Relaxed structures: R-3c Ga2O3(01-12) on P-421m BaSe3(001)

2 cells of Ga2O3(01-12) on 1 of BaSe3(001), with [2-201] along [100]; the film is strained by +3.6% and −2.9% in the plane and −0.2% along its normal. The learned potential PET-MAD placed the film on the substrate, for up to three pairs of terminations. DFT then relaxed up to 6 Å on each side of the interface, with the rest of the substrate held and the rest of the film rigid, and the same atoms of each slab alone.

The interface (12 Ba, 40 Ga, 60 O and 36 Se atoms), relaxed in r2SCAN+rVV10:
148
Lattice="7.3075 0 0 0 7.3075 0 0 0 57.6" pbc="T T F"
Se 5.935 2.296 6.989
Se 1.35 5.029 6.999
Se 7.296 3.659 8.379
Ba 7.306 0.019 8.913
Ba 3.65 3.667 8.91
Se 3.659 0.01 9.763
Se 2.22 1.436 11
Se 5.088 5.875 10.992
Se 5.886 2.237 11.165
Se 1.414 5.074 11.163
Se 0 3.654 12.467
Ba 0 0 13.191
Ba 3.654 3.654 13.191
Se 3.654 0 13.916
Se 2.256 1.397 15.248
Se 5.051 5.91 15.248
Se 5.91 2.256 15.364
Se 1.397 5.051 15.364
Se 0 3.654 16.696
Ba 0 0 17.42
Ba 3.654 3.654 17.42
Se 3.654 0 18.145
Se 2.256 1.397 19.476
Se 5.051 5.91 19.476
Se 5.91 2.256 19.593
Se 1.397 5.051 19.593
Se 0 3.654 20.924
Ba 0 0 21.649
Ba 3.654 3.654 21.649
Se 3.654 0 22.373
Se 2.256 1.397 23.705
Se 5.051 5.91 23.705
Se 5.91 2.256 23.821
Se 1.397 5.051 23.821
Se 0 3.654 25.153
Ba 0 0 25.877
Ba 3.654 3.654 25.877
Se 3.609 0.048 26.534
Se 5.061 5.904 27.728
Se 5.932 2.238 27.941
Se 2.232 1.319 28.033
Se 1.1 5.309 28.713
Se 7.266 3.367 29.52
Ba 3.73 3.791 29.828
Se 4.473 7.225 30.568
Ba 0.56 0.226 31.42
Se 5.454 5.487 31.887
Se 3.545 1.557 32.042
O 6.602 0.921 33.816
O 1.7 7.059 33.881
O 5.432 3.441 34
O 2.796 4.476 33.958
Ga 4.831 1.662 34.187
Ga 4.556 5.128 34.196
Ga 0.986 1.486 34.493
Ga 1.177 5.326 34.46
O 4.454 6.919 34.9
O 2.992 1.818 35.008
O 0.771 3.285 34.994
O 6.7 5.523 34.973
Ga 6.326 3.598 35.733
Ga 6.316 7.206 35.741
Ga 2.753 3.554 35.774
Ga 2.791 7.243 35.772
O 5.588 1.76 36.107
O 0.811 0.651 36.189
O 4.478 4.371 36.155
O 1.994 5.492 36.199
O 3.168 0.575 37.535
O 2.057 3.129 37.53
O 6.811 4.226 37.519
O 5.702 6.775 37.524
Ga 4.945 1.339 37.872
Ga 1.296 1.357 37.899
Ga 1.269 4.992 37.897
Ga 4.945 5.01 37.889
O 6.878 1.624 38.647
O 4.667 3.054 38.643
O 3.229 5.273 38.666
O 1.012 6.715 38.662
Ga 2.943 3.324 39.398
Ga 6.614 3.345 39.398
Ga 2.96 6.998 39.398
Ga 6.597 6.978 39.398
O 4.736 0.459 39.73
O 2.182 1.552 39.733
O 1.083 4.113 39.73
O 5.835 5.206 39.733
O 7.036 0.345 41.158
O 5.939 2.91 41.158
O 3.382 3.998 41.158
O 2.286 6.564 41.158
Ga 1.503 1.115 41.49
Ga 5.178 1.134 41.492
Ga 1.524 4.788 41.492
Ga 5.157 4.769 41.49
O 3.453 1.405 42.252
O 1.232 2.833 42.254
O 7.107 5.059 42.252
O 4.886 6.487 42.254
Ga 3.183 3.122 43.022
Ga 6.819 3.102 43.023
Ga 3.166 6.755 43.023
Ga 6.836 6.776 43.022
O 1.305 0.237 43.355
O 6.058 1.33 43.358
O 4.959 3.891 43.355
O 2.404 4.984 43.358
O 3.604 0.122 44.783
O 2.508 2.688 44.783
O 7.258 3.776 44.783
O 6.162 6.341 44.783
Ga 1.747 0.912 45.116
Ga 5.38 0.893 45.115
Ga 1.726 4.547 45.115
Ga 5.401 4.566 45.116
O 0.022 1.183 45.877
O 5.108 2.611 45.879
O 3.676 4.837 45.877
O 1.454 6.264 45.879
Ga 3.394 2.892 46.64
Ga 7.053 2.896 46.641
Ga 3.4 6.549 46.641
Ga 7.048 6.546 46.64
O 2.637 1.118 47.003
O 1.519 3.653 47.005
O 6.291 4.772 47.003
O 5.173 7.306 47.005
O 6.364 2.432 48.358
O 3.86 3.584 48.356
O 2.71 6.086 48.358
O 0.206 7.238 48.356
Ga 5.582 0.617 48.788
Ga 2.022 0.709 48.789
Ga 1.929 4.27 48.788
Ga 5.676 4.363 48.789
O 3.897 1.044 49.586
O 1.597 2.396 49.59
O 0.243 4.698 49.586
O 5.251 6.05 49.59
Ga 7.123 2.475 50.157
Ga 3.817 2.824 50.157
Ga 3.47 6.129 50.157
Ga 0.163 6.477 50.157
O 6.555 0.748 50.597
O 5.545 3.392 50.597
O 2.901 4.402 50.597
O 1.891 7.046 50.597

The strained slab of R-3c Ga2O3(01-12) alone (40 Ga and 60 O atoms), relaxed in r2SCAN+rVV10:
100
Lattice="7.3075 0 0 0 7.3075 0 0 0 30.24" pbc="T T F"
O 6.473 0.846 6.804
O 5.448 3.474 6.804
O 2.82 4.5 6.804
O 1.794 7.128 6.804
Ga 0.893 1.414 7.231
Ga 4.88 1.747 7.231
Ga 4.547 5.068 7.231
Ga 1.226 5.401 7.231
O 3.094 1.836 7.796
O 0.805 3.2 7.796
O 6.747 5.489 7.796
O 4.458 6.854 7.796
Ga 2.683 3.527 8.595
Ga 6.421 3.611 8.595
Ga 6.337 7.181 8.595
Ga 2.767 7.265 8.595
O 0.83 0.662 9.034
O 5.632 1.81 9.035
O 4.484 4.315 9.034
O 1.978 5.463 9.034
O 3.18 0.578 10.374
O 2.063 3.113 10.374
O 6.834 4.232 10.374
O 5.717 6.767 10.374
Ga 1.3 1.346 10.745
Ga 4.948 1.34 10.746
Ga 1.294 4.994 10.746
Ga 4.954 5 10.745
O 6.892 1.616 11.517
O 4.679 3.058 11.515
O 3.238 5.27 11.517
O 1.025 6.712 11.516
Ga 2.954 3.319 12.253
Ga 6.625 3.34 12.253
Ga 2.971 6.994 12.253
Ga 6.608 6.973 12.253
O 4.747 0.454 12.585
O 2.192 1.547 12.588
O 1.093 4.108 12.585
O 5.846 5.201 12.588
O 7.047 0.34 14.013
O 5.95 2.905 14.013
O 3.393 3.994 14.013
O 2.296 6.559 14.013
Ga 1.514 1.111 14.345
Ga 5.189 1.129 14.347
Ga 1.535 4.783 14.347
Ga 5.168 4.764 14.345
O 3.464 1.4 15.107
O 1.243 2.828 15.109
O 7.118 5.054 15.107
O 4.897 6.482 15.109
Ga 3.193 3.118 15.877
Ga 6.83 3.097 15.878
Ga 3.176 6.751 15.878
Ga 6.847 6.771 15.877
O 1.316 0.232 16.21
O 6.069 1.325 16.213
O 4.97 3.886 16.21
O 2.415 4.979 16.213
O 3.615 0.118 17.638
O 2.519 2.683 17.638
O 7.269 3.771 17.638
O 6.173 6.336 17.638
Ga 1.758 0.907 17.971
Ga 5.39 0.888 17.97
Ga 1.737 4.542 17.97
Ga 5.412 4.561 17.971
O 0.033 1.178 18.732
O 5.119 2.606 18.733
O 3.686 4.832 18.732
O 1.465 6.26 18.733
Ga 3.405 2.888 19.495
Ga 7.064 2.891 19.496
Ga 3.41 6.545 19.496
Ga 7.059 6.541 19.495
O 2.648 1.113 19.858
O 1.529 3.648 19.859
O 6.302 4.767 19.858
O 5.183 7.302 19.859
O 6.374 2.427 21.212
O 3.871 3.579 21.211
O 2.72 6.081 21.212
O 0.217 7.233 21.211
Ga 5.593 0.612 21.643
Ga 2.033 0.704 21.643
Ga 1.939 4.266 21.643
Ga 5.687 4.358 21.643
O 3.907 1.039 22.441
O 1.608 2.391 22.444
O 0.254 4.693 22.441
O 5.262 6.045 22.444
Ga 7.134 2.47 23.012
Ga 3.828 2.819 23.012
Ga 3.481 6.124 23.012
Ga 0.174 6.473 23.012
O 6.566 0.743 23.452
O 5.555 3.388 23.452
O 2.912 4.397 23.452
O 1.902 7.041 23.452
